Relaxed point defects in TeSe2SMg4 (Pmm2)

Each is one defect in a periodic cell, named by the atoms that it adds and removes. Nearby atoms may have rearranged, and its site needn't be the most stable one. Unless it was free, the lattice is the bulk crystal's, which may come from another functional.

One Te vacancy (Mg48S12Se24Te11, charge -1, atomic moments summing to 0.2 μB), relaxed in r2SCAN+rVV10:
95
Lattice="-8.4634 0 5.8718 8.4634 0 5.8718 0 25.7873 0" pbc="T T T"
Se 0.004 4.777 0.038
Se -0.004 21.01 0.038
Mg 1.534 0.011 1.085
Mg -1.535 25.777 1.081
Mg -2.114 8.943 1.473
Mg 2.115 8.944 1.473
Mg -2.116 16.844 1.473
Mg 2.113 16.843 1.473
Te -2.081 2.304 2.79
Te 2.093 2.313 2.804
Te -2.091 23.477 2.801
Te 2.083 23.481 2.793
Se -2.123 6.832 2.939
Se 2.127 6.833 2.94
S -2.116 10.962 2.904
S 2.116 10.962 2.904
S -2.117 14.825 2.904
S 2.116 14.825 2.905
Se -2.127 18.954 2.94
Se 2.123 18.955 2.939
Mg -4.235 10.96 4.268
Mg 0 10.958 4.273
Mg 4.235 10.96 4.269
Mg -4.235 14.826 4.268
Mg -0.001 14.829 4.273
Mg 4.234 14.827 4.269
Mg -4.227 6.757 4.417
Mg 0.002 6.754 4.396
Mg 4.229 6.758 4.418
Mg -4.231 19.027 4.417
Mg -0.001 19.033 4.396
Mg 4.226 19.031 4.418
Mg -4.159 2.423 4.56
Mg 0.001 2.428 4.552
Mg 4.172 2.423 4.568
Mg -4.166 23.363 4.57
Mg -0.002 23.359 4.552
Mg 4.164 23.365 4.559
Se -4.236 8.917 5.848
Se 0.001 8.907 5.846
Se 4.238 8.918 5.848
S -4.236 12.893 5.824
S 0 12.894 5.826
S 4.235 12.894 5.824
Se -4.238 16.868 5.848
Se -0.002 16.879 5.846
Se 4.236 16.87 5.848
Te -4.332 0.002 5.893
Te 0.001 0 5.916
Te 4.331 -0.002 5.895
Se -4.178 4.664 5.893
Se 0 4.658 5.871
Se 4.184 4.666 5.896
Se -4.184 21.119 5.895
Se 0.001 21.129 5.871
Se 4.178 21.125 5.895
Mg -6.35 12.894 7.211
Mg -2.119 12.893 7.205
Mg 2.118 12.894 7.205
Mg 6.349 12.893 7.211
Mg -6.333 4.718 7.323
Mg 6.34 4.718 7.322
Mg -2.119 8.937 7.337
Mg 2.12 8.937 7.337
Mg -2.121 16.849 7.337
Mg 2.118 16.851 7.337
Mg -6.34 21.07 7.322
Mg 6.333 21.069 7.324
Mg -2.081 4.675 7.376
Mg 2.083 4.674 7.374
Mg -2.084 21.108 7.372
Mg 2.08 21.117 7.379
Mg -2.184 0.001 7.609
Mg 2.182 0 7.612
Se -2.121 6.829 8.808
Se 2.124 6.829 8.806
S -2.116 10.959 8.766
S 2.116 10.959 8.766
S -2.116 14.827 8.767
S 2.115 14.828 8.766
Se -2.125 18.957 8.807
Se 2.12 18.959 8.806
Te -2.009 2.405 8.962
Te 2.018 2.406 8.961
Te -2.015 23.379 8.954
Te 2.012 23.385 8.969
Mg 0 10.969 10.137
Mg -0.001 14.818 10.137
Mg 0.002 6.802 10.263
Mg -0.002 18.985 10.263
Mg 0.006 2.28 10.95
Mg -0.011 23.507 10.95
Se 0.001 8.94 11.723
S 0 12.894 11.698
Se -0.001 16.847 11.724

One Mg vacancy (Mg47S12Se24Te12, charge -2), relaxed in r2SCAN+rVV10:
95
Lattice="-8.4634 0 5.8718 8.4634 0 5.8718 0 25.7873 0" pbc="T T T"
Se 0.006 4.733 0.032
Se 0.007 21.057 0.032
Te 0.215 0.003 0.201
Mg 2.112 4.708 1.534
Mg 2.112 21.081 1.533
Mg -2.037 0.002 1.651
Te 2.112 2.349 2.803
Te 2.112 23.44 2.802
Se -2.12 6.87 2.928
Se 2.112 6.903 2.935
S -2.115 10.977 2.88
S 2.115 10.982 2.88
S -2.115 14.813 2.88
S 2.115 14.808 2.88
Se -2.12 18.92 2.928
Se 2.113 18.887 2.934
Te -2.156 2.465 2.984
Te -2.156 23.326 2.983
Mg -4.231 10.962 4.246
Mg 0 10.962 4.248
Mg 4.229 10.962 4.248
Mg -4.231 14.828 4.246
Mg 0.001 14.827 4.248
Mg 4.23 14.827 4.248
Mg -4.234 6.76 4.395
Mg -0.001 6.776 4.388
Mg 4.226 6.776 4.388
Mg -4.233 19.029 4.394
Mg 0 19.014 4.388
Mg 4.227 19.014 4.388
Mg 0.089 2.464 4.555
Mg 4.134 2.463 4.555
Mg 0.09 23.325 4.555
Mg 4.134 23.326 4.555
Mg -4.247 2.361 4.753
Mg -4.246 23.429 4.753
Se -4.233 8.941 5.828
Se -0.004 8.944 5.836
Se 4.232 8.944 5.836
S -4.232 12.895 5.801
S 0 12.895 5.803
S 4.231 12.895 5.803
Se -4.232 16.849 5.828
Se -0.004 16.846 5.836
Se 4.232 16.846 5.836
Te -0.004 0.001 5.88
Te 4.231 0.001 5.88
Se -4.246 4.734 5.905
Se -0.004 4.73 5.887
Se 4.229 4.73 5.887
Se -4.246 21.056 5.904
Se -0.004 21.059 5.887
Se 4.229 21.059 5.887
Te -4.455 0.002 6.068
Mg -6.348 12.895 7.181
Mg -2.117 12.895 7.183
Mg 2.115 12.895 7.184
Mg 6.348 12.895 7.183
Mg -2.124 4.723 7.327
Mg 2.112 4.736 7.325
Mg 6.348 4.724 7.327
Mg -2.121 8.949 7.323
Mg 6.348 8.949 7.323
Mg -6.35 8.961 7.315
Mg 2.114 8.95 7.323
Mg -6.349 16.829 7.315
Mg -2.12 16.84 7.323
Mg 2.114 16.839 7.323
Mg 6.349 16.84 7.323
Mg -2.124 21.066 7.327
Mg 2.112 21.054 7.325
Mg 6.349 21.066 7.327
Mg -2.203 0.001 7.519
Mg 2.113 0.001 7.595
Se -2.118 6.87 8.8
Se 2.113 6.872 8.802
S -2.119 10.976 8.752
S 2.115 10.976 8.753
S -2.119 14.813 8.752
S 2.115 14.813 8.753
Se -2.118 18.92 8.8
Se 2.113 18.918 8.802
Te -2.085 2.463 8.855
Te 2.111 2.476 8.857
Te -2.084 23.326 8.855
Te 2.11 23.314 8.859
Mg -0.003 10.961 10.118
Mg -0.002 14.828 10.118
Mg -0.005 6.76 10.267
Mg -0.004 19.03 10.267
Mg 0.005 2.359 10.625
Mg 0.005 23.431 10.627
Se -0.004 8.941 11.7
S -0.001 12.895 11.672
Se -0.003 16.849 11.7

One Mg vacancy (Mg47S12Se24Te12, charge -1, atomic moments summing to 0.6 μB), loosely relaxed in r2SCAN+rVV10:
95
Lattice="-8.4634 0 5.8718 8.4634 0 5.8718 0 25.7873 0" pbc="T T T"
Se 0.011 4.722 0.043
Se 0.012 21.068 0.042
Mg 2.112 4.697 1.561
Mg 2.112 21.092 1.561
Mg -1.909 0.001 1.712
Te 2.115 2.316 2.842
Te 2.115 23.472 2.843
Se -2.129 6.856 2.929
Se 2.113 6.881 2.941
S -2.117 10.973 2.891
S 2.114 10.974 2.889
S -2.117 14.817 2.892
S 2.114 14.816 2.889
Se -2.128 18.934 2.929
Se 2.114 18.909 2.941
Te -2.132 2.441 2.994
Te -2.132 23.347 2.994
Mg -4.232 10.97 4.256
Mg -0.001 10.973 4.255
Mg 4.228 10.973 4.256
Mg -4.232 14.82 4.256
Mg -0.001 14.817 4.255
Mg 4.229 14.818 4.255
Mg -4.236 6.782 4.408
Mg -0.008 6.801 4.387
Mg 4.234 6.8 4.387
Mg -4.235 19.008 4.407
Mg -0.007 18.988 4.387
Mg 4.235 18.989 4.387
Mg 0.096 2.469 4.591
Mg 4.131 2.472 4.594
Mg 0.096 23.32 4.591
Mg 4.131 23.317 4.594
Mg -4.291 2.457 4.668
Mg -4.291 23.332 4.668
Se -4.231 8.939 5.841
Se -0.004 8.943 5.842
Se 4.23 8.943 5.842
S -4.233 12.895 5.816
S -0.002 12.895 5.818
S 4.229 12.895 5.818
Se -0.004 16.847 5.842
Se 4.231 16.847 5.842
Se -4.231 16.851 5.842
Te -8.113 0.002 5.938
Te -4.581 0.001 5.926
Te -0.132 0.001 5.9
Te 4.356 0.001 5.902
Se -4.25 4.726 5.915
Se -0.003 4.73 5.872
Se 4.23 4.731 5.875
Se -4.25 21.063 5.915
Se -0.003 21.059 5.871
Se 4.23 21.058 5.875
Mg -6.349 12.895 7.193
Mg -2.118 12.895 7.194
Mg 2.114 12.895 7.195
Mg 6.346 12.895 7.194
Mg -2.113 4.732 7.324
Mg 6.34 4.731 7.328
Mg 2.112 4.801 7.3
Mg -6.35 8.963 7.325
Mg -2.117 8.958 7.332
Mg 2.113 8.968 7.329
Mg 6.344 8.959 7.332
Mg -6.35 16.827 7.325
Mg -2.116 16.831 7.332
Mg 2.114 16.822 7.328
Mg 6.344 16.831 7.332
Mg 2.113 20.989 7.3
Mg -2.112 21.057 7.324
Mg 6.34 21.058 7.327
Mg 2.111 0.001 7.494
Mg -2.332 0.001 7.587
Te 2.111 2.477 8.752
Se -2.108 6.855 8.8
Se 2.112 6.878 8.814
S -2.119 10.972 8.764
S 2.114 10.976 8.766
S -2.119 14.818 8.764
S 2.114 14.815 8.766
Se -2.108 18.935 8.8
Se 2.113 18.912 8.813
Te 2.111 23.313 8.752
Te -2.108 2.445 8.865
Te -2.108 23.344 8.865
Mg -0.004 10.97 10.128
Mg -0.003 14.821 10.128
Mg -0.002 6.779 10.281
Mg -0.002 19.011 10.281
Mg 0.048 2.448 10.542
Mg 0.048 23.342 10.543
Se -0.006 8.938 11.713
S -0.002 12.895 11.688
Se -0.005 16.852 11.713

One interstitial S atom (Mg48S13Se24Te12, charge -2), relaxed in r2SCAN+rVV10:
97
Lattice="-8.4634 0 5.8718 8.4634 0 5.8718 0 25.7873 0" pbc="T T T"
Se -0.016 20.897 0.058
Mg -2.119 0.421 1.511
Mg 2.081 4.824 1.548
Mg -2.117 8.915 1.469
Mg -2.117 21.06 1.523
Mg 2.058 25.762 1.825
Se -2.117 6.798 2.879
Se 2.108 6.99 2.943
S -2.116 10.974 2.871
S 2.125 11.004 2.859
S -2.115 14.789 2.858
S 2.123 14.794 2.856
Se 2.135 18.848 2.912
Se -2.116 18.874 2.918
Te 2.113 23.195 2.947
Te -2.119 23.451 2.852
Te 2.125 2.473 3.063
Te -2.111 2.486 3.504
Mg -4.236 10.962 4.211
Mg 0.004 10.963 4.211
Mg 4.238 11 4.212
Mg -4.235 14.786 4.204
Mg 0.005 14.786 4.204
Mg 4.239 14.796 4.209
Mg -4.216 6.819 4.349
Mg -0.018 6.82 4.348
Mg 4.208 6.916 4.4
Mg -4.237 18.94 4.351
Mg 0.006 18.939 4.352
Mg 4.247 18.913 4.366
Mg 4.469 2.553 4.631
Mg -4.196 23.26 4.604
Mg -0.041 23.256 4.599
Mg 4.188 23.153 4.71
Mg -4.337 2.472 4.95
Mg 0.101 2.471 4.965
Se -4.217 8.979 5.813
Se -0.015 8.98 5.813
Se 4.247 9.056 5.843
S -4.235 12.892 5.774
S 0.004 12.893 5.774
S 4.235 12.913 5.786
Se -4.236 16.803 5.799
Se 0.005 16.803 5.799
Se 4.235 16.792 5.82
Te -8.35 25.585 5.824
Te 4.116 25.584 5.816
Se -8.347 4.938 5.88
Se 4.113 4.944 5.88
Se 4.245 20.894 5.931
Se -4.21 20.979 5.856
Se -0.023 20.979 5.857
Se -4.304 4.866 5.954
Se 0.069 4.87 5.955
Te -4.294 25.64 5.967
Te 0.056 25.633 5.965
S 6.342 2.435 6.063
Mg -6.348 12.883 7.146
Mg -2.115 12.882 7.134
Mg 2.117 12.883 7.146
Mg -2.118 4.895 7.245
Mg 6.348 12.861 7.155
Mg 6.346 4.496 7.261
Mg -6.346 8.99 7.273
Mg -2.116 8.983 7.306
Mg 2.113 8.99 7.274
Mg -6.344 16.782 7.286
Mg -2.115 16.778 7.267
Mg 2.114 16.783 7.287
Mg 6.348 16.795 7.3
Mg -6.328 20.953 7.292
Mg -2.117 20.967 7.32
Mg 2.093 20.953 7.294
Mg 2.148 4.826 7.419
Mg -2.118 25.659 7.586
Mg 2.171 25.759 7.689
Te -2.116 2.462 8.385
S -2.116 11.011 8.726
S 2.107 11.004 8.731
S -2.115 14.795 8.717
S 2.11 14.794 8.728
Se -2.117 6.949 8.819
Se 2.122 6.99 8.816
Se -2.117 18.838 8.769
Se 2.096 18.847 8.785
Te 2.115 23.197 8.82
Te 2.098 2.47 8.926
Te -2.117 23.191 8.887
Mg -0.006 10.999 10.084
Mg -0.005 14.795 10.08
Mg -0.017 18.913 10.239
Mg 0.021 6.913 10.273
Mg -0.243 2.546 10.507
Mg 0.04 23.158 10.582
Se -0.017 9.053 11.715
S -0.002 12.913 11.657
Se -0.003 16.792 11.692

One interstitial Se atom (Mg48S12Se25Te12, charge -2), loosely relaxed in r2SCAN+rVV10:
97
Lattice="-8.4634 0 5.8718 8.4634 0 5.8718 0 25.7873 0" pbc="T T T"
Te -0.034 0.089 0.07
Se -0.026 8.92 0.09
Se 0.363 4.759 0.459
Mg 2.137 8.876 1.52
Mg -2.117 8.95 1.572
Mg 2.156 0.119 1.714
Mg -2.115 0.043 1.82
Mg 2.406 4.798 1.796
S -2.116 14.804 2.834
S 2.121 14.792 2.844
Se -2.116 18.873 2.833
Te 2.197 23.311 2.839
S -2.116 11.019 2.934
S 2.162 10.972 2.885
Se 2.123 18.876 2.862
Te -2.116 23.245 2.881
Te -2.114 2.524 2.997
Se -2.116 6.84 2.998
Te 2.237 2.438 3.193
Se 2.265 6.93 3.181
Mg -4.278 10.979 4.217
Mg 0.047 10.98 4.215
Mg -4.232 14.784 4.19
Mg 0 14.785 4.19
Mg 4.228 14.752 4.218
Mg 4.259 10.865 4.281
Mg -4.226 18.928 4.297
Mg -0.005 18.928 4.297
Mg 4.223 18.965 4.342
Se 6.338 4.673 4.402
Mg -4.255 6.772 4.451
Mg 0.022 6.773 4.452
Mg -4.294 23.212 4.514
Mg 0.064 23.208 4.51
Mg 4.471 6.644 4.576
Mg 4.531 2.743 4.695
Mg 4.223 23.415 4.689
Mg -4.21 2.559 4.756
Mg -0.023 2.559 4.763
Te -4.317 25.666 5.698
Te 0.087 25.661 5.691
Se -4.285 9.006 5.797
Se 0.054 9.009 5.796
S -4.23 12.92 5.782
S -0.002 12.921 5.781
S 4.226 12.868 5.802
Se -4.223 16.824 5.775
Se -0.009 16.824 5.775
Se 4.218 16.82 5.78
Se -4.22 20.977 5.805
Se -0.01 20.977 5.805
Se 4.205 21.046 5.826
Te 4.267 0.09 5.941
Se -4.109 4.771 6.047
Se -0.127 4.774 6.048
Se 4.255 8.918 5.961
Se 3.86 4.758 6.344
Mg 6.345 4.815 7.181
Mg -2.115 9.244 7.156
Mg -6.333 12.836 7.162
Mg 2.101 12.836 7.162
Mg 6.347 12.842 7.162
Mg -2.116 12.949 7.16
Mg 6.347 16.768 7.242
Mg 6.348 20.979 7.225
Mg -6.336 16.769 7.263
Mg -2.116 16.801 7.27
Mg 2.104 16.77 7.264
Mg -2.115 20.946 7.267
Mg -6.321 20.984 7.264
Mg 2.09 20.985 7.264
Mg -2.112 25.396 7.265
Mg 2.094 8.877 7.393
Mg 2.075 0.117 7.582
Mg -2.118 4.833 7.683
Mg 1.816 4.799 7.677
Te -2.115 1.914 8.498
Se -2.117 7.364 8.683
S 2.111 14.792 8.715
S -2.116 14.854 8.74
Se 2.109 18.876 8.734
Te 2.037 23.312 8.713
S 2.07 10.972 8.759
S -2.116 11.125 8.771
Se -2.116 18.871 8.768
Te -2.116 23.163 8.848
Te 1.991 2.433 9.065
Se 1.962 6.935 9.057
Mg 0.003 14.752 10.089
Mg -0.027 10.866 10.153
Mg 0.009 18.966 10.214
Mg -0.248 6.649 10.444
Mg -0.305 2.742 10.562
Mg 0.01 23.415 10.562
S 0.005 12.869 11.674
Se 0.013 16.82 11.652
Se 0.028 21.046 11.699

One interstitial Se atom (Mg48S12Se25Te12, charge -1, atomic moments summing to 0.6 μB), loosely relaxed in r2SCAN+rVV10:
97
Lattice="-8.4634 0 5.8718 8.4634 0 5.8718 0 25.7873 0" pbc="T T T"
Se 0.011 9.043 0.118
Se 0.124 4.881 0.28
Mg -2.109 4.841 1.536
Mg 2.156 9.009 1.544
Mg -2.111 9.018 1.571
Mg 2.062 0.062 1.714
Mg 2.221 4.85 1.678
Mg -2.145 0.038 1.794
Se -2.124 18.882 2.837
Te -2.147 23.236 2.829
Te 2.183 23.247 2.753
S -2.115 14.824 2.893
S 2.116 14.819 2.901
Se 2.103 18.872 2.885
Te -2.101 2.502 3.007
Se -2.096 6.942 3.048
S -2.109 11.039 2.972
S 2.139 11.027 2.963
Te 2.105 2.474 3.118
Se 2.196 6.983 3.086
Mg -4.228 14.79 4.247
Mg -0.001 14.794 4.247
Mg -4.231 11.005 4.306
Mg 0.018 11.021 4.3
Mg 4.243 10.989 4.328
Mg 4.228 14.8 4.258
Mg -4.219 18.887 4.306
Mg -0.029 18.876 4.309
Mg 4.206 18.954 4.349
Mg 0.062 23.003 4.41
Mg -4.347 23.085 4.433
Mg -4.223 6.882 4.491
Mg 0.046 6.944 4.473
Mg 4.288 6.852 4.561
Mg 4.141 23.368 4.653
Mg -0.128 2.53 4.95
Mg 4.19 2.654 4.872
Mg -3.916 2.457 5.092
Te 0.166 25.448 5.539
Te -4.456 25.503 5.659
Se -4.227 16.818 5.82
Se -0.012 16.814 5.826
Se 4.215 16.842 5.82
Se -4.213 20.932 5.802
Se -0.052 20.901 5.831
Se 4.174 21.041 5.813
Te 4.216 0.057 5.913
Te 8.37 0.079 5.86
Se -4.21 9.03 5.924
Se 0.015 9.062 5.93
S -4.225 12.926 5.856
S 0.003 12.934 5.857
S 4.232 12.927 5.863
Se -4.21 4.874 6.031
Se 0.04 4.951 5.996
Se 4.242 9.023 5.973
Se 4.094 4.901 6.202
Mg -2.139 25.171 7.031
Mg -6.337 12.892 7.221
Mg -2.111 12.921 7.223
Mg 2.115 12.891 7.223
Mg 6.352 12.893 7.217
Mg -6.33 20.911 7.216
Mg 2.066 20.943 7.247
Mg 6.323 20.958 7.196
Te -1.832 2.015 7.274
Mg -6.344 16.775 7.293
Mg -2.121 16.785 7.307
Mg 2.105 16.781 7.299
Mg 6.344 16.772 7.272
Mg -2.143 20.943 7.306
Mg 2.113 9 7.424
Mg -2.1 9.096 7.399
Mg -2.088 4.918 7.499
Mg 1.994 0.12 7.574
Mg 2.001 4.843 7.61
Te 1.998 23.296 8.64
S 2.114 11.024 8.837
S -2.108 11.074 8.849
S -2.117 14.834 8.786
S 2.117 14.82 8.774
Se -2.133 18.865 8.789
Se 2.108 18.882 8.762
Se -2.092 7.101 8.937
Te -2.141 23.193 8.874
Se 2.077 6.992 8.996
Te 2.197 2.48 9.06
Se -2.201 3.597 9.746
Mg 0.004 14.802 10.128
Mg 0.006 10.994 10.198
Mg -0.004 18.954 10.214
Mg -0.024 6.886 10.45
Mg 0.033 23.364 10.531
Mg -0.039 2.674 10.608
S 0.009 12.931 11.734
Se 0.007 16.844 11.689
Se 0.008 21.036 11.683

One interstitial Te atom (Mg48S12Se24Te13, charge -2), loosely relaxed in r2SCAN+rVV10:
97
Lattice="-8.4634 0 5.8718 8.4634 0 5.8718 0 25.7873 0" pbc="T T T"
Se 0.285 8.85 0.323
S 0.265 12.986 0.316
Mg -2.006 4.786 1.394
Mg -2.023 9.045 1.505
Mg -2.106 -0.002 1.626
Mg 2.119 0.036 1.694
Mg 2.389 12.7 1.679
Mg 2.437 9.218 1.779
Te -2.088 2.43 2.881
Te 2.136 2.522 2.875
Se -2.001 6.818 2.868
S -2.062 14.856 2.873
Se -2.127 18.936 2.904
Se 2.1 18.863 2.897
Te -2.12 23.319 2.867
Te 2.105 23.308 2.869
S -2.153 10.97 3.008
Se 2.223 6.908 3.068
S 2.178 14.817 3.052
S 1.693 10.985 3.437
Mg -4.237 14.937 4.103
Mg -4.171 6.649 4.197
Mg 4.088 11.01 4.341
Mg -0.004 14.686 4.313
Mg 0.04 6.961 4.429
Mg 4.24 14.789 4.414
Mg -0.013 18.912 4.357
Mg 4.209 18.907 4.361
Mg -4.248 18.972 4.359
Mg 4.294 6.857 4.534
Mg -4.123 10.967 4.525
Mg -4.197 2.471 4.619
Mg 0.022 2.534 4.6
Mg 4.262 2.531 4.583
Mg -0.304 10.968 4.638
Mg -4.223 23.289 4.613
Mg -0.006 23.274 4.597
Mg 4.235 23.269 4.574
Se -4.212 8.604 5.669
S -4.225 13.187 5.661
Se -8.366 4.759 5.839
Se -0.012 4.752 5.835
Se -0.055 16.842 5.829
Se -4.248 16.916 5.828
Se -0.009 21.033 5.834
Se 4.219 21.04 5.825
Te 0.013 25.783 5.791
Te 4.244 25.776 5.766
Se -4.181 4.667 5.866
Se 4.277 4.684 5.929
Se 4.212 16.9 5.925
Se -4.235 21.062 5.861
Te -4.212 25.765 5.852
Se 4.247 8.943 5.983
S 4.21 12.923 5.986
Se -0.132 8.872 6.105
S -0.152 12.968 6.057
Mg 2.093 4.79 7.259
Mg -2.089 4.925 7.329
Mg -6.278 4.962 7.312
Mg 6.422 12.83 7.262
Mg 2.055 12.85 7.308
Mg -6.342 16.66 7.327
Mg -2.156 16.727 7.338
Mg 2.036 16.786 7.314
Mg 6.39 16.795 7.308
Mg -6.357 20.931 7.292
Mg -2.114 20.949 7.292
Mg 2.107 20.97 7.271
Mg 6.336 20.97 7.263
Mg 2.104 9.019 7.432
Mg -2.361 12.816 7.364
Mg -2.376 9.137 7.487
Mg 2.137 25.778 7.504
Mg -2.076 0.027 7.56
S -4.221 10.963 7.714
Te 2.161 2.428 8.75
Te -2.064 2.498 8.762
Se 2.096 6.799 8.767
S 2.033 14.858 8.775
Se -2.13 18.9 8.788
Se 2.095 18.932 8.778
Te -2.087 23.312 8.753
Te 2.132 23.316 8.75
Se -2.104 6.898 8.919
S 2.369 10.97 8.891
S -2.175 14.855 8.887
Te -1.539 11.027 9.395
Mg -0.019 14.61 10.211
Mg -0.011 18.893 10.243
Mg 0.061 6.986 10.323
Mg 0.058 2.538 10.48
Mg 0.022 23.269 10.484
Mg 0.703 10.979 10.696
Se 0.016 16.811 11.697
Se -0.002 21.022 11.712
Te 0.031 25.784 11.671

One interstitial Te atom (Mg48S12Se24Te13, charge -1, atomic moments summing to 0.6 μB), relaxed in r2SCAN+rVV10:
97
Lattice="-8.4634 0 5.8718 8.4634 0 5.8718 0 25.7873 0" pbc="T T T"
S 0.251 12.995 0.236
Se 0.267 8.849 0.267
Mg -2.045 4.778 1.44
Mg -2.038 9.014 1.449
Mg -2.082 16.806 1.46
Mg 2.126 0.019 1.704
Mg 2.43 9.137 1.744
Mg -2.108 25.773 1.657
Te -2.102 2.433 2.907
Te 2.135 2.506 2.899
Se -2.055 6.857 2.889
S -2.133 10.973 2.901
S -2.085 14.827 2.881
Se -2.118 18.923 2.928
Se 2.113 18.878 2.914
Te -2.117 23.314 2.898
Te 2.115 23.309 2.891
Se 2.198 6.896 3.042
S 2.173 14.836 3.029
S 1.721 10.996 3.236
Mg -4.249 14.888 4.146
Mg -4.219 6.722 4.25
Mg -4.123 10.981 4.312
Mg -0.01 14.738 4.296
Mg 0.016 6.905 4.408
Mg 4.243 14.819 4.384
Mg 0 18.932 4.372
Mg 4.226 18.935 4.373
Mg -4.236 18.958 4.381
Mg 4.27 6.819 4.508
Mg -0.275 10.972 4.503
Mg 3.955 10.999 4.471
Mg -4.208 2.49 4.645
Mg 0.016 2.513 4.618
Mg 4.257 2.512 4.613
Mg -4.223 23.285 4.635
Mg 0.003 23.273 4.615
Mg 4.239 23.271 4.6
Se -4.252 8.774 5.675
S -4.267 13.043 5.669
Se -0.012 4.753 5.848
Se -0.036 16.836 5.837
Se -4.235 16.862 5.838
Te 0.02 25.781 5.816
Te 4.244 25.778 5.797
Se -4.197 4.726 5.874
Se 4.264 4.694 5.936
Se -8.407 4.76 5.872
Se 4.229 16.892 5.912
Se -4.228 21.046 5.874
Se 0.005 21.032 5.857
Se 4.23 21.039 5.852
Te -4.213 25.778 5.859
Se -0.114 8.905 6.005
Se 4.205 8.912 5.972
S -0.13 12.932 5.976
S 4.19 12.943 5.967
Mg 6.421 12.866 7.206
Mg 2.091 4.767 7.284
Mg -6.301 4.899 7.325
Mg -2.095 4.862 7.335
Mg -2.283 12.863 7.317
Mg 2.038 12.903 7.279
Mg -6.34 16.725 7.332
Mg -2.136 16.755 7.345
Mg 2.065 16.814 7.318
Mg -6.35 20.952 7.303
Mg -2.106 20.96 7.301
Mg 2.119 20.979 7.296
Mg 6.343 20.974 7.291
Mg -2.294 9.038 7.431
Mg 2.061 8.975 7.412
Mg -6.086 12.805 7.494
Mg 2.138 25.775 7.536
Mg -2.08 0.009 7.567
S -3.921 10.983 7.98
Te 2.143 2.438 8.784
Te -2.077 2.485 8.782
Se 2.071 6.809 8.781
S 2.308 10.976 8.807
S 2.047 14.859 8.772
Se -2.119 18.896 8.796
Se 2.109 18.924 8.799
Te -2.091 23.309 8.773
Te 2.132 23.314 8.778
Se -2.12 6.881 8.892
S -2.156 14.831 8.863
Te -1.542 10.959 9.416
Mg -0.002 14.699 10.196
Mg 0.032 6.927 10.32
Mg -0.004 18.922 10.254
Mg 0.036 2.522 10.512
Mg 0.017 23.274 10.503
Mg 0.795 10.982 10.715
Se 0.011 16.826 11.716
Se 0 21.026 11.734
Te 0.023 25.785 11.702

One interstitial Mg atom (Mg49S12Se24Te12, charge +2), loosely relaxed in r2SCAN+rVV10:
97
Lattice="-8.4634 0 5.8718 8.4634 0 5.8718 0 25.7873 0" pbc="T T T"
Te 0.064 0.002 0.048
Se -0.002 8.971 0.007
Se -0.001 16.824 0.008
Mg -2.116 9.043 1.478
Mg 2.111 9.045 1.48
Mg -2.116 16.752 1.479
Mg 2.111 16.751 1.481
Mg 2.271 0.002 1.827
Mg -2.115 0.003 1.858
Te -2.115 2.517 2.883
Te 2.127 2.517 2.852
S -2.116 10.99 2.947
S 2.114 10.992 2.946
S -2.116 14.806 2.947
S 2.114 14.803 2.946
Te -2.117 23.278 2.885
Te 2.127 23.277 2.855
Se -2.116 6.912 2.951
Se 2.105 6.91 2.952
Se -2.116 18.883 2.952
Se 2.104 18.886 2.953
Mg -4.231 11.01 4.293
Mg -0.001 11.01 4.293
Mg 4.231 11.014 4.287
Mg -4.23 14.787 4.294
Mg -0.001 14.787 4.293
Mg 4.231 14.783 4.288
Mg -4.222 6.904 4.4
Mg -0.009 6.904 4.4
Mg 4.222 6.922 4.386
Mg -4.222 18.891 4.401
Mg -0.01 18.892 4.401
Mg 4.222 18.875 4.386
Mg -4.245 2.59 4.577
Mg 0.014 2.591 4.578
Mg -4.245 23.205 4.58
Mg 0.012 23.204 4.581
Mg 4.14 2.609 4.653
Mg 4.141 23.187 4.651
Te -4.362 0.004 5.668
Te 0.129 0.005 5.666
Te 4.168 0.004 5.922
Se -4.22 4.76 5.879
Se -0.011 4.761 5.881
Se 4.239 4.798 5.867
Se 8.456 4.798 5.867
Se -4.233 8.963 5.887
Se 0.001 8.963 5.886
Se 4.233 8.972 5.879
S -4.233 12.898 5.874
S 0.001 12.898 5.874
S 4.234 12.898 5.872
S 8.462 12.898 5.871
Se -4.233 16.832 5.889
Se 0.001 16.832 5.888
Se 4.233 16.825 5.88
Se -4.221 21.034 5.882
Se -0.011 21.034 5.884
Se 4.24 20.999 5.866
Se 8.455 20.998 5.867
Mg -2.116 0.01 7.095
Mg -6.35 12.898 7.232
Mg -2.115 12.898 7.231
Mg 2.118 12.898 7.231
Mg 6.348 12.898 7.234
Mg -6.345 4.919 7.283
Mg -2.116 4.916 7.281
Mg 2.114 4.92 7.283
Mg 6.348 4.904 7.303
Mg -6.346 20.877 7.285
Mg -2.117 20.88 7.284
Mg 2.116 20.876 7.285
Mg 6.347 20.891 7.305
Mg -2.115 9.036 7.351
Mg 2.12 9.045 7.351
Mg -2.115 16.76 7.352
Mg 2.121 16.751 7.352
Mg 1.959 0.003 7.699
Te 2.104 2.518 8.723
Te 2.106 23.278 8.725
Te -2.116 2.332 8.779
Se -2.116 6.888 8.827
Se 2.127 6.911 8.824
S -2.116 10.986 8.814
S 2.118 10.992 8.817
S -2.116 14.809 8.815
S 2.119 14.803 8.818
Se -2.116 18.908 8.828
Se 2.128 18.885 8.825
Te -2.118 23.468 8.774
Mg -2.117 0.004 10.239
Mg 0.001 11.014 10.159
Mg 0.001 14.783 10.16
Mg 0.01 6.921 10.258
Mg 0.01 18.874 10.258
Mg 0.091 2.609 10.523
Mg 0.087 23.185 10.519
